Relaxed structures from a DFT study of these cases:
- a layer of atomic H on the Cu(111) surface; 9.9 H atoms/nm²
- subsurface interstitial H under the Cu(111) surface
- inward diffusion of H at the Cu(111) surface
- outward diffusion of H at the Cu(111) surface
- the transition state for diffusion of H into the Cu(111) surface

They can include metastable forms, forms that only their symmetry keeps from distorting, and reference structures, such as a clean host or a free molecule. Many lattices were held, and may come from another functional. Learned potentials proposed many of the starting structures, and made any amorphous part.

A slab (54 Cu and 5 H atoms), relaxed in rev-vdW-DF2 with the first 18 atoms held:
59
Lattice="7.6515 0 0 -3.8258 6.6264 0 0 0 23.9" pbc="T T F"
Cu 0 0 5.5
Cu 2.55 0 5.5
Cu 5.101 0 5.5
Cu -1.275 2.209 5.5
Cu 1.275 2.209 5.5
Cu 3.826 2.209 5.5
Cu -2.55 4.418 5.5
Cu 0 4.418 5.5
Cu 2.55 4.418 5.5
Cu 0 1.472 7.583
Cu 2.551 1.472 7.583
Cu 5.101 1.472 7.583
Cu -1.275 3.681 7.583
Cu 1.275 3.681 7.583
Cu 3.826 3.681 7.583
Cu -2.551 5.89 7.583
Cu 0 5.89 7.583
Cu 2.55 5.89 7.583
Cu 1.274 0.735 9.668
Cu 3.828 0.738 9.675
Cu 6.371 0.738 9.676
Cu 0 2.946 9.666
Cu 2.548 2.946 9.666
Cu 5.1 2.941 9.676
Cu -1.277 5.154 9.668
Cu 1.274 5.152 9.666
Cu 3.826 5.154 9.668
Cu 2.549 0 11.747
Cu 7.648 0 11.747
Cu 5.099 4.416 11.747
Cu -1.268 2.215 11.764
Cu 1.272 2.21 11.766
Cu 3.811 2.215 11.764
Cu -0.002 4.416 11.767
Cu 2.546 4.416 11.766
Cu 1.272 6.614 11.765
Cu 5.096 1.472 13.812
Cu 1.27 3.68 13.847
Cu -2.555 5.889 13.802
Cu -0.008 1.463 13.867
Cu 2.549 1.461 13.867
Cu -1.29 3.682 13.867
Cu 3.831 3.681 13.867
Cu -0.013 5.896 13.867
Cu 2.551 5.896 13.867
Cu 1.268 0.701 15.92
Cu -1.311 5.168 15.921
Cu 3.846 5.168 15.921
Cu 3.817 0.733 16.009
Cu 6.371 0.734 16.009
Cu 0.002 2.948 15.97
Cu 2.536 2.947 15.969
Cu 5.095 2.945 16.01
Cu 1.268 5.143 15.97
H -1.216 2.245 16.896
H 3.754 2.245 16.896
H 1.269 3.68 16.893
H -2.559 5.887 16.906
H 1.268 6.55 16.895

A slab (54 Cu and 5 H atoms), relaxed in rev-vdW-DF2 with the first 18 atoms held:
59
Lattice="7.6515 0 0 -3.8258 6.6264 0 0 0 23.9" pbc="T T F"
Cu 0 0 5.5
Cu 2.55 0 5.5
Cu 5.101 0 5.5
Cu -1.275 2.209 5.5
Cu 1.275 2.209 5.5
Cu 3.826 2.209 5.5
Cu -2.55 4.418 5.5
Cu 0 4.418 5.5
Cu 2.55 4.418 5.5
Cu 0 1.472 7.583
Cu 2.551 1.472 7.583
Cu 5.101 1.472 7.583
Cu -1.275 3.681 7.583
Cu 1.275 3.681 7.583
Cu 3.826 3.681 7.583
Cu -2.551 5.89 7.583
Cu 0 5.89 7.583
Cu 2.55 5.89 7.583
Cu 1.271 0.734 9.676
Cu 3.825 0.739 9.662
Cu 6.38 0.734 9.676
Cu 0 2.948 9.671
Cu 2.553 2.943 9.662
Cu 5.098 2.943 9.662
Cu -1.273 5.152 9.671
Cu 1.272 5.152 9.671
Cu 3.825 5.158 9.676
Cu 2.557 -0.001 11.75
Cu 5.093 0 11.75
Cu 1.279 2.213 11.75
Cu 2.547 4.409 11.75
Cu 5.103 4.409 11.75
Cu 3.825 2.207 11.773
Cu 6.371 2.214 11.75
Cu -0.001 4.416 11.77
Cu 3.825 6.625 11.781
Cu -0.001 1.497 13.841
Cu 2.536 1.462 13.847
Cu 5.113 1.462 13.847
Cu 3.824 3.694 13.847
Cu -2.528 5.874 13.841
Cu 2.526 5.874 13.841
Cu -1.274 3.68 13.859
Cu 1.271 3.68 13.859
Cu -0.001 5.885 13.859
Cu 1.252 0.72 15.918
Cu 6.396 0.72 15.918
Cu 3.824 5.174 15.918
Cu 3.824 0.732 15.957
Cu -0.001 2.937 16.018
Cu 2.548 2.941 15.957
Cu 5.101 2.942 15.958
Cu -1.28 5.153 16.017
Cu 1.277 5.153 16.017
H 3.824 2.206 16.864
H -1.343 3.64 16.906
H 1.34 3.64 16.905
H -0.002 5.964 16.906
H 3.824 6.621 16.884

A slab (54 Cu and 5 H atoms), relaxed in rev-vdW-DF2 with the first 18 atoms held:
59
Lattice="7.6515 0 0 -3.8258 6.6264 0 0 0 23.9" pbc="T T F"
Cu 0 0 5.5
Cu 2.55 0 5.5
Cu 5.101 0 5.5
Cu -1.275 2.209 5.5
Cu 1.275 2.209 5.5
Cu 3.826 2.209 5.5
Cu -2.55 4.418 5.5
Cu 0 4.418 5.5
Cu 2.55 4.418 5.5
Cu 0 1.472 7.583
Cu 2.551 1.472 7.583
Cu 5.101 1.472 7.583
Cu -1.275 3.681 7.583
Cu 1.275 3.681 7.583
Cu 3.826 3.681 7.583
Cu -2.551 5.89 7.583
Cu 0 5.89 7.583
Cu 2.55 5.89 7.583
Cu 1.276 0.739 9.665
Cu 3.828 0.731 9.676
Cu 6.37 0.739 9.676
Cu 0.001 2.941 9.665
Cu 2.545 2.948 9.665
Cu 5.102 2.946 9.67
Cu 3.827 5.147 9.672
Cu -1.279 5.154 9.667
Cu 1.275 5.155 9.666
Cu 3.818 2.216 11.743
Cu 0.001 4.413 11.744
Cu -3.822 6.622 11.741
Cu -1.28 6.625 11.747
Cu -1.27 2.215 11.762
Cu 1.277 2.21 11.778
Cu -2.549 4.415 11.77
Cu 2.547 4.415 11.771
Cu 1.28 6.617 11.771
Cu -0.013 1.45 13.847
Cu 5.094 1.483 13.822
Cu -2.558 5.895 13.839
Cu -0.014 5.879 13.822
Cu 2.561 1.461 13.855
Cu -1.272 3.679 13.869
Cu 1.264 3.684 13.863
Cu 3.827 3.678 13.854
Cu 2.572 5.893 13.874
Cu 3.842 0.708 15.913
Cu -1.266 5.169 15.926
Cu 1.267 5.158 15.913
Cu 1.289 0.728 15.97
Cu 6.349 0.735 16.008
Cu 0.007 2.943 15.993
Cu 2.561 2.945 15.962
Cu 5.096 2.945 15.98
Cu 3.847 5.153 16.011
H 1.329 2.215 16.875
H -1.285 2.26 16.888
H 3.799 3.645 16.899
H -2.507 5.924 16.9
H 1.238 6.55 16.892

A slab (54 Cu and 5 H atoms), relaxed in rev-vdW-DF2 with the first 18 atoms held:
59
Lattice="7.6515 0 0 -3.8258 6.6264 0 0 0 23.9" pbc="T T F"
Cu 0 0 5.5
Cu 2.55 0 5.5
Cu 5.101 0 5.5
Cu -1.275 2.209 5.5
Cu 1.275 2.209 5.5
Cu 3.826 2.209 5.5
Cu -2.55 4.418 5.5
Cu 0 4.418 5.5
Cu 2.55 4.418 5.5
Cu 0 1.472 7.583
Cu 2.551 1.472 7.583
Cu 5.101 1.472 7.583
Cu -1.275 3.681 7.583
Cu 1.275 3.681 7.583
Cu 3.826 3.681 7.583
Cu -2.551 5.89 7.583
Cu 0 5.89 7.583
Cu 2.55 5.89 7.583
Cu 1.275 0.734 9.669
Cu 3.824 0.736 9.679
Cu 6.374 0.74 9.67
Cu -0.002 2.945 9.667
Cu 2.548 2.948 9.67
Cu 5.102 2.943 9.67
Cu -1.278 5.156 9.668
Cu 1.275 5.151 9.671
Cu 3.823 5.153 9.666
Cu 7.649 0.003 11.743
Cu 5.101 4.416 11.743
Cu 2.55 0.001 11.76
Cu -1.27 2.214 11.784
Cu 1.269 2.212 11.765
Cu 3.823 2.216 11.755
Cu -0.002 4.414 11.765
Cu 2.55 4.419 11.768
Cu 1.278 6.624 11.755
Cu 5.08 1.464 13.846
Cu 3.832 3.67 13.847
Cu -2.556 5.89 13.807
Cu 2.542 5.904 13.847
Cu -0.001 1.463 13.872
Cu 2.559 1.476 13.856
Cu -1.288 3.691 13.873
Cu 1.273 3.683 13.853
Cu 0.004 5.9 13.856
Cu 1.269 0.711 15.914
Cu -1.304 5.167 15.916
Cu 3.84 5.166 15.856
Cu 6.386 0.737 16.005
Cu 0.01 2.956 15.971
Cu 2.553 2.965 15.974
Cu 5.103 2.961 16.006
Cu 1.29 5.152 15.974
Cu 3.799 0.726 16.138
H -1.203 2.255 16.89
H 3.793 2.308 16.916
H 1.278 3.687 16.895
H -1.404 6.557 16.918
H 1.34 6.555 16.915

A slab (54 Cu and 5 H atoms), relaxed in rev-vdW-DF2 with the first 18 atoms held:
59
Lattice="7.6515 0 0 -3.8258 6.6264 0 0 0 23.9" pbc="T T F"
Cu 0 0 5.5
Cu 2.55 0 5.5
Cu 5.101 0 5.5
Cu -1.275 2.209 5.5
Cu 1.275 2.209 5.5
Cu 3.826 2.209 5.5
Cu -2.55 4.418 5.5
Cu 0 4.418 5.5
Cu 2.55 4.418 5.5
Cu 0 1.472 7.583
Cu 2.551 1.472 7.583
Cu 5.101 1.472 7.583
Cu -1.275 3.681 7.583
Cu 1.275 3.681 7.583
Cu 3.826 3.681 7.583
Cu -2.551 5.89 7.583
Cu 0 5.89 7.583
Cu 2.55 5.89 7.583
Cu 1.277 0.738 9.665
Cu 3.823 0.731 9.67
Cu 6.375 0.737 9.661
Cu -0.001 2.943 9.668
Cu 2.546 2.947 9.675
Cu 5.104 2.949 9.669
Cu -1.278 5.155 9.679
Cu 1.277 5.155 9.668
Cu 3.825 5.151 9.666
Cu 7.65 0 11.747
Cu 3.823 2.21 11.738
Cu 2.547 0.007 11.761
Cu -1.272 2.202 11.757
Cu 1.274 2.207 11.773
Cu 0.009 4.411 11.752
Cu 2.551 4.418 11.773
Cu 5.093 4.416 11.761
Cu 1.281 6.626 11.757
Cu 5.084 1.48 13.84
Cu -1.273 3.672 13.826
Cu -2.562 5.895 13.837
Cu 0.007 5.89 13.826
Cu -0.004 1.469 13.861
Cu 2.565 1.488 13.855
Cu 1.283 3.675 13.878
Cu 3.818 3.659 13.855
Cu 2.55 5.893 13.861
Cu 1.287 0.711 15.92
Cu -1.284 5.156 15.852
Cu 3.851 5.153 15.92
Cu 3.81 0.708 15.977
Cu 6.379 0.733 15.992
Cu -0.006 2.955 15.981
Cu 5.114 2.969 15.976
Cu 1.261 5.15 15.982
Cu 2.557 2.938 16.128
H 2.528 1.363 16.916
H -1.249 2.233 16.89
H 1.199 3.722 16.925
H 3.906 3.75 16.915
H 1.267 6.588 16.89

A slab (54 Cu and 5 H atoms), relaxed in rev-vdW-DF2 with the first 18 atoms held:
59
Lattice="7.6515 0 0 -3.8258 6.6264 0 0 0 23.9" pbc="T T F"
Cu 0 0 5.5
Cu 2.55 0 5.5
Cu 5.101 0 5.5
Cu -1.275 2.209 5.5
Cu 1.275 2.209 5.5
Cu 3.826 2.209 5.5
Cu -2.55 4.418 5.5
Cu 0 4.418 5.5
Cu 2.55 4.418 5.5
Cu 0 1.472 7.583
Cu 2.551 1.472 7.583
Cu 5.101 1.472 7.583
Cu -1.275 3.681 7.583
Cu 1.275 3.681 7.583
Cu 3.826 3.681 7.583
Cu -2.551 5.89 7.583
Cu 0 5.89 7.583
Cu 2.55 5.89 7.583
Cu 1.274 0.738 9.674
Cu 3.821 0.739 9.674
Cu 6.372 0.739 9.671
Cu -0.002 2.946 9.668
Cu 2.546 2.948 9.671
Cu 5.097 2.949 9.674
Cu -1.28 5.157 9.666
Cu 1.274 5.156 9.668
Cu 3.825 5.155 9.674
Cu 7.646 0.004 11.748
Cu -1.276 2.216 11.753
Cu 1.271 2.211 11.769
Cu 3.815 2.215 11.756
Cu -2.549 4.42 11.759
Cu -0.003 4.419 11.758
Cu 2.546 4.42 11.769
Cu -1.277 6.625 11.759
Cu 1.269 6.625 11.753
Cu 5.094 1.477 13.836
Cu -2.571 5.901 13.815
Cu -0.021 1.472 13.856
Cu 2.556 1.476 13.87
Cu -1.312 3.656 13.852
Cu 1.302 3.665 13.85
Cu 3.826 3.674 13.87
Cu 0.003 5.934 13.851
Cu 2.54 5.908 13.856
H 0.017 4.407 14.925
Cu 1.27 0.709 15.874
Cu -1.34 5.191 15.904
Cu 3.845 5.169 15.874
Cu 3.801 0.74 16.046
Cu 6.383 0.733 16.015
Cu 2.558 2.939 16.036
Cu 5.086 2.966 16.047
Cu 0.017 2.915 16.056
Cu 1.31 5.155 16.056
H -1.235 2.243 16.926
H 1.266 6.576 16.926
H 3.78 2.236 16.96
H 1.298 3.669 16.966

A slab (54 Cu and 5 H atoms), relaxed in rev-vdW-DF2 with the first 18 atoms held:
59
Lattice="7.6515 0 0 -3.8258 6.6264 0 0 0 23.9" pbc="T T F"
Cu 0 0 5.5
Cu 2.55 0 5.5
Cu 5.101 0 5.5
Cu -1.275 2.209 5.5
Cu 1.275 2.209 5.5
Cu 3.826 2.209 5.5
Cu -2.55 4.418 5.5
Cu 0 4.418 5.5
Cu 2.55 4.418 5.5
Cu 0 1.472 7.583
Cu 2.551 1.472 7.583
Cu 5.101 1.472 7.583
Cu -1.275 3.681 7.583
Cu 1.275 3.681 7.583
Cu 3.826 3.681 7.583
Cu -2.551 5.89 7.583
Cu 0 5.89 7.583
Cu 2.55 5.89 7.583
Cu 1.275 0.734 9.663
Cu 3.825 0.735 9.668
Cu 6.374 0.734 9.665
Cu 0.003 2.946 9.669
Cu 2.55 2.944 9.669
Cu 5.099 2.944 9.664
Cu -1.276 5.152 9.663
Cu 1.275 5.152 9.669
Cu 3.827 5.153 9.664
Cu 7.65 0.002 11.739
Cu -1.271 2.21 11.743
Cu 5.104 4.411 11.739
Cu -1.273 6.625 11.744
Cu 1.277 2.21 11.761
Cu 3.826 2.211 11.751
Cu 0.003 4.415 11.761
Cu 2.555 4.418 11.767
Cu 1.278 6.623 11.751
Cu -0.012 1.476 13.843
Cu 2.564 1.496 13.834
Cu 5.109 1.475 13.831
Cu -1.277 3.665 13.844
Cu -2.582 5.87 13.779
Cu 0.03 5.883 13.835
Cu 1.281 3.682 13.868
Cu 3.837 3.662 13.859
Cu 2.542 5.906 13.859
H 2.699 0.085 15.142
Cu 1.241 0.73 15.89
Cu -1.299 5.126 15.891
Cu 3.857 5.171 15.866
Cu 6.413 0.732 16.026
Cu 0.019 2.956 15.987
Cu 2.562 2.964 16.004
Cu 5.116 2.976 16.027
Cu 1.298 5.15 16.004
Cu 3.885 0.766 16.121
H -1.197 2.253 16.909
H 1.281 3.682 16.926
H 3.782 2.278 16.956
H 1.318 6.55 16.956

A slab (54 Cu and 5 H atoms), relaxed in rev-vdW-DF2 with the first 18 atoms held:
59
Lattice="7.6515 0 0 -3.8258 6.6264 0 0 0 23.9" pbc="T T F"
Cu 0 0 5.5
Cu 2.55 0 5.5
Cu 5.101 0 5.5
Cu -1.275 2.209 5.5
Cu 1.275 2.209 5.5
Cu 3.826 2.209 5.5
Cu -2.55 4.418 5.5
Cu 0 4.418 5.5
Cu 2.55 4.418 5.5
Cu 0 1.472 7.583
Cu 2.551 1.472 7.583
Cu 5.101 1.472 7.583
Cu -1.275 3.681 7.583
Cu 1.275 3.681 7.583
Cu 3.826 3.681 7.583
Cu -2.551 5.89 7.583
Cu 0 5.89 7.583
Cu 2.55 5.89 7.583
Cu 1.275 0.734 9.664
Cu 3.825 0.732 9.667
Cu 6.376 0.736 9.668
Cu 0.001 2.945 9.665
Cu 2.549 2.947 9.668
Cu 5.098 2.943 9.662
Cu -1.276 5.156 9.667
Cu 1.274 5.153 9.672
Cu 3.827 5.153 9.662
Cu -1.276 2.214 11.745
Cu 3.823 2.208 11.746
Cu 5.101 4.409 11.738
Cu 3.824 6.624 11.745
Cu 1.271 2.213 11.756
Cu 0 4.413 11.763
Cu 2.554 4.419 11.767
Cu -1.273 6.623 11.751
Cu 1.278 6.622 11.757
Cu -0.027 1.479 13.834
Cu 2.55 1.473 13.804
Cu 5.096 1.475 13.839
Cu 3.834 3.663 13.846
Cu -2.56 5.868 13.792
Cu -1.276 3.672 13.86
Cu 1.283 3.69 13.866
Cu 0.017 5.9 13.851
Cu 2.544 5.903 13.859
H 2.535 1.428 15.536
Cu 1.163 0.639 15.899
Cu 3.843 5.149 15.863
Cu -1.293 5.181 15.864
Cu 6.378 0.728 16.014
Cu 0.014 2.962 15.987
Cu 5.133 2.988 16.036
Cu 1.262 5.154 15.992
Cu 2.583 3.022 16.087
Cu 3.878 0.731 16.166
H -1.181 2.229 16.906
H 3.87 2.42 17.028
H 1.263 3.701 16.951
H 1.289 6.542 16.979

A slab (54 Cu and 5 H atoms), relaxed in rev-vdW-DF2 with the first 18 atoms held:
59
Lattice="7.6515 0 0 -3.8258 6.6264 0 0 0 23.9" pbc="T T F"
Cu 0 0 5.5
Cu 2.55 0 5.5
Cu 5.101 0 5.5
Cu -1.275 2.209 5.5
Cu 1.275 2.209 5.5
Cu 3.826 2.209 5.5
Cu -2.55 4.418 5.5
Cu 0 4.418 5.5
Cu 2.55 4.418 5.5
Cu 0 1.472 7.583
Cu 2.551 1.472 7.583
Cu 5.101 1.472 7.583
Cu -1.275 3.681 7.583
Cu 1.275 3.681 7.583
Cu 3.826 3.681 7.583
Cu -2.551 5.89 7.583
Cu 0 5.89 7.583
Cu 2.55 5.89 7.583
Cu 1.276 0.734 9.67
Cu 3.824 0.734 9.662
Cu 6.377 0.734 9.662
Cu 0.002 2.945 9.662
Cu 2.548 2.945 9.661
Cu 5.1 2.948 9.669
Cu -1.276 5.155 9.667
Cu 1.274 5.15 9.673
Cu 3.826 5.155 9.667
Cu -1.267 2.211 11.735
Cu 3.816 2.211 11.735
Cu -2.551 4.428 11.745
Cu 1.274 6.618 11.739
Cu -0.001 0.004 11.755
Cu 2.551 0.004 11.755
Cu 1.275 2.212 11.768
Cu 0 4.414 11.755
Cu 2.55 4.413 11.755
Cu 5.101 1.409 13.794
Cu -1.233 3.701 13.843
Cu 3.783 3.701 13.844
Cu -2.55 5.906 13.824
Cu -0.006 1.478 13.859
Cu 2.558 1.478 13.86
Cu 1.275 3.681 13.873
Cu 0 5.897 13.856
Cu 2.549 5.896 13.855
H 5.101 2.902 14.544
Cu 1.274 0.726 15.869
Cu -1.3 5.197 15.895
Cu 3.848 5.198 15.894
Cu 3.801 0.746 16.037
Cu 6.395 0.746 16.037
Cu 0.01 2.966 16.036
Cu 2.536 2.967 16.037
Cu 1.273 5.162 15.986
Cu 5.098 3.006 16.254
H 1.273 6.571 16.901
H -1.193 2.253 16.981
H 3.739 2.252 16.982
H 1.273 3.725 16.951

A slab (54 Cu and 5 H atoms), relaxed in rev-vdW-DF2 with the first 18 atoms held:
59
Lattice="7.6515 0 0 -3.8258 6.6264 0 0 0 23.9" pbc="T T F"
Cu 0 0 5.5
Cu 2.55 0 5.5
Cu 5.101 0 5.5
Cu -1.275 2.209 5.5
Cu 1.275 2.209 5.5
Cu 3.826 2.209 5.5
Cu -2.55 4.418 5.5
Cu 0 4.418 5.5
Cu 2.55 4.418 5.5
Cu 0 1.472 7.583
Cu 2.551 1.472 7.583
Cu 5.101 1.472 7.583
Cu -1.275 3.681 7.583
Cu 1.275 3.681 7.583
Cu 3.826 3.681 7.583
Cu -2.551 5.89 7.583
Cu 0 5.89 7.583
Cu 2.55 5.89 7.583
Cu 1.275 0.733 9.672
Cu 3.825 0.737 9.66
Cu 6.375 0.737 9.675
Cu 0.002 2.947 9.671
Cu 2.548 2.944 9.669
Cu 5.1 2.944 9.674
Cu -1.278 5.155 9.672
Cu 1.273 5.153 9.67
Cu 3.827 5.155 9.66
Cu 0 0.032 11.746
Cu -2.523 4.402 11.747
Cu 2.516 4.397 11.746
Cu 2.56 0.005 11.757
Cu -1.273 2.211 11.769
Cu 1.275 2.207 11.78
Cu 3.819 2.2 11.754
Cu -0.002 4.418 11.781
Cu 1.264 6.626 11.754
H 3.792 5.134 12.82
Cu 5.102 1.475 13.841
Cu -0.012 1.486 13.885
Cu 2.563 1.477 13.873
Cu 3.834 3.639 13.899
Cu -1.27 3.664 13.886
Cu 1.268 3.677 13.892
Cu -2.519 5.908 13.864
Cu 0.009 5.899 13.873
Cu 2.517 5.92 13.9
Cu 1.278 0.716 15.901
Cu -1.295 5.171 15.902
Cu 3.853 5.173 15.913
Cu 6.395 0.733 16.042
Cu 0.011 2.955 16.037
Cu 2.55 2.952 16.019
Cu 5.103 2.971 16.043
Cu 1.277 5.155 16.019
Cu 3.808 0.731 16.056
H -1.22 2.245 16.928
H 3.77 2.247 16.938
H 1.291 3.694 16.94
H 1.277 6.565 16.936

A slab (54 Cu and 5 H atoms), relaxed in rev-vdW-DF2 with the first 18 atoms held:
59
Lattice="7.6515 0 0 -3.8258 6.6264 0 0 0 23.9" pbc="T T F"
Cu 0 0 5.5
Cu 2.55 0 5.5
Cu 5.101 0 5.5
Cu -1.275 2.209 5.5
Cu 1.275 2.209 5.5
Cu 3.826 2.209 5.5
Cu -2.55 4.418 5.5
Cu 0 4.418 5.5
Cu 2.55 4.418 5.5
Cu 0 1.472 7.583
Cu 2.551 1.472 7.583
Cu 5.101 1.472 7.583
Cu -1.275 3.681 7.583
Cu 1.275 3.681 7.583
Cu 3.826 3.681 7.583
Cu -2.551 5.89 7.583
Cu 0 5.89 7.583
Cu 2.55 5.89 7.583
Cu 1.274 0.734 9.662
Cu 3.824 0.737 9.681
Cu 6.375 0.737 9.681
Cu -0.006 2.943 9.664
Cu 2.554 2.943 9.664
Cu 5.099 2.945 9.681
Cu -1.279 5.156 9.662
Cu 1.273 5.16 9.664
Cu 3.827 5.156 9.662
Cu 2.616 4.458 11.749
Cu 2.55 0.002 11.774
Cu 5.097 0.005 11.772
Cu 7.646 0.002 11.773
Cu 1.271 2.13 11.75
Cu 3.827 2.206 11.772
Cu 6.369 2.207 11.773
Cu 5.098 4.414 11.773
Cu -0.073 4.459 11.75
H 1.272 3.682 12.346
Cu -2.554 5.889 13.847
Cu -0.024 1.469 13.901
Cu 2.566 1.469 13.902
Cu 5.096 1.472 13.861
Cu -1.292 3.665 13.902
Cu 3.833 3.664 13.901
Cu 0.003 5.908 13.902
Cu 2.539 5.907 13.901
Cu 1.27 3.68 14.004
Cu 1.269 0.703 15.904
Cu -1.309 5.168 15.905
Cu 3.845 5.167 15.904
Cu 3.802 0.725 16.069
Cu 6.387 0.726 16.068
Cu -0.001 2.947 16.062
Cu 2.54 2.945 16.061
Cu 5.095 2.964 16.069
Cu 1.269 5.148 16.061
H -1.226 2.239 16.958
H 3.765 2.239 16.959
H 1.27 3.68 17
H 1.27 6.562 16.958

A slab (54 Cu and 5 H atoms), relaxed in rev-vdW-DF2 with the first 18 atoms held:
59
Lattice="7.6515 0 0 -3.8258 6.6264 0 0 0 23.9" pbc="T T F"
Cu 0 0 5.5
Cu 2.55 0 5.5
Cu 5.101 0 5.5
Cu -1.275 2.209 5.5
Cu 1.275 2.209 5.5
Cu 3.826 2.209 5.5
Cu -2.55 4.418 5.5
Cu 0 4.418 5.5
Cu 2.55 4.418 5.5
Cu 0 1.472 7.583
Cu 2.551 1.472 7.583
Cu 5.101 1.472 7.583
Cu -1.275 3.681 7.583
Cu 1.275 3.681 7.583
Cu 3.826 3.681 7.583
Cu -2.551 5.89 7.583
Cu 0 5.89 7.583
Cu 2.55 5.89 7.583
Cu 1.276 0.734 9.667
Cu 3.823 0.735 9.668
Cu 6.377 0.739 9.679
Cu 0 2.946 9.674
Cu 2.549 2.94 9.666
Cu 5.103 2.945 9.678
Cu -1.277 5.156 9.667
Cu 1.27 5.156 9.666
Cu 3.832 5.158 9.666
Cu 2.549 4.417 11.683
Cu 0.005 0.01 11.76
Cu 2.549 0 11.766
Cu 5.094 0.005 11.758
Cu -1.271 2.213 11.769
Cu 1.269 2.201 11.77
Cu 3.826 2.202 11.758
Cu -2.539 4.418 11.761
Cu -0.011 4.417 11.771
H 2.556 4.422 13.351
Cu -2.545 5.894 13.845
Cu -0.01 1.478 13.884
Cu 2.564 1.465 13.881
Cu 5.098 1.473 13.85
Cu 1.208 3.644 13.922
Cu 3.902 3.63 13.919
Cu -1.277 3.672 13.885
Cu -0.002 5.906 13.881
Cu 2.542 5.984 13.918
Cu 1.271 0.706 15.896
Cu -1.306 5.169 15.897
Cu 3.852 5.172 15.922
Cu 0.005 2.951 16.038
Cu 3.798 0.724 16.053
Cu 6.388 0.731 16.062
Cu 2.54 2.938 16.053
Cu 5.1 2.962 16.063
Cu 1.262 5.152 16.052
H -1.217 2.245 16.945
H 3.773 2.234 16.948
H 1.268 6.573 16.947
H 1.278 3.686 16.961

A slab (54 Cu and 5 H atoms), relaxed in rev-vdW-DF2 with the first 18 atoms held:
59
Lattice="7.6515 0 0 -3.8258 6.6264 0 0 0 23.9" pbc="T T F"
Cu 0 0 5.5
Cu 2.55 0 5.5
Cu 5.101 0 5.5
Cu -1.275 2.209 5.5
Cu 1.275 2.209 5.5
Cu 3.826 2.209 5.5
Cu -2.55 4.418 5.5
Cu 0 4.418 5.5
Cu 2.55 4.418 5.5
Cu 0 1.472 7.583
Cu 2.551 1.472 7.583
Cu 5.101 1.472 7.583
Cu -1.275 3.681 7.583
Cu 1.275 3.681 7.583
Cu 3.826 3.681 7.583
Cu -2.551 5.89 7.583
Cu 0 5.89 7.583
Cu 2.55 5.89 7.583
Cu 1.272 0.735 9.671
Cu 3.82 0.736 9.672
Cu 6.373 0.738 9.676
Cu -0.005 2.949 9.67
Cu 2.545 2.948 9.662
Cu 5.098 2.95 9.672
Cu -1.28 5.156 9.663
Cu 1.269 5.156 9.67
Cu 3.825 5.157 9.671
Cu 1.242 2.191 11.747
Cu 3.844 2.196 11.734
Cu 2.548 4.453 11.748
Cu 7.648 0.001 11.767
Cu -1.276 2.216 11.767
Cu -2.545 4.424 11.757
Cu -0.012 4.423 11.766
Cu -1.28 6.617 11.757
Cu 1.267 6.622 11.767
H 2.523 2.959 12.877
Cu 5.101 1.47 13.849
Cu -2.56 5.892 13.836
Cu 2.56 1.441 13.905
Cu -0.027 1.472 13.883
Cu -1.282 3.668 13.87
Cu 1.242 3.698 13.904
Cu 3.855 3.684 13.905
Cu 0.006 5.899 13.87
Cu 2.535 5.91 13.883
Cu 1.26 0.706 15.902
Cu -1.309 5.17 15.889
Cu 3.841 5.177 15.901
Cu 3.797 0.73 16.038
Cu 0.003 2.95 16.016
Cu 5.091 2.97 16.039
Cu 1.27 5.147 16.015
Cu 6.385 0.73 16.061
Cu 2.538 2.949 16.053
H 3.775 2.237 16.939
H -1.23 2.267 16.924
H 1.246 6.557 16.923
H 1.269 3.684 16.955

A slab (54 Cu and 5 H atoms), relaxed in rev-vdW-DF2 with the first 18 atoms held:
59
Lattice="7.6515 0 0 -3.8258 6.6264 0 0 0 23.9" pbc="T T F"
Cu 0 0 5.5
Cu 2.55 0 5.5
Cu 5.101 0 5.5
Cu -1.275 2.209 5.5
Cu 1.275 2.209 5.5
Cu 3.826 2.209 5.5
Cu -2.55 4.418 5.5
Cu 0 4.418 5.5
Cu 2.55 4.418 5.5
Cu 0 1.472 7.583
Cu 2.551 1.472 7.583
Cu 5.101 1.472 7.583
Cu -1.275 3.681 7.583
Cu 1.275 3.681 7.583
Cu 3.826 3.681 7.583
Cu -2.551 5.89 7.583
Cu 0 5.89 7.583
Cu 2.55 5.89 7.583
Cu 1.275 0.735 9.664
Cu 3.829 0.738 9.672
Cu 6.372 0.739 9.672
Cu 0.001 2.947 9.661
Cu 2.549 2.946 9.661
Cu 5.101 2.941 9.672
Cu -1.276 5.154 9.663
Cu 1.274 5.152 9.661
Cu 3.826 5.154 9.664
Cu 2.551 0 11.739
Cu 7.65 0.001 11.739
Cu 5.101 4.416 11.739
Cu -1.266 2.216 11.756
Cu 1.275 2.211 11.757
Cu 3.814 2.215 11.756
Cu 0.001 4.417 11.758
Cu 2.548 4.416 11.757
Cu 1.274 6.614 11.756
Cu 5.1 1.472 13.802
Cu 1.274 3.681 13.836
Cu -2.55 5.89 13.786
Cu -0.004 1.464 13.855
Cu 2.554 1.464 13.854
Cu -1.286 3.683 13.855
Cu 3.835 3.682 13.854
Cu -0.007 5.898 13.855
Cu 2.555 5.897 13.854
Cu 1.276 0.703 15.902
Cu -1.304 5.17 15.903
Cu 3.856 5.17 15.902
Cu 3.821 0.734 15.995
Cu 6.379 0.734 15.995
Cu 0.006 2.95 15.953
Cu 2.543 2.949 15.953
Cu 5.1 2.949 15.995
Cu 1.274 5.146 15.953
H -1.212 2.246 16.876
H 3.761 2.246 16.877
H 1.274 3.681 16.874
H -2.55 5.89 16.89
H 1.274 6.553 16.876
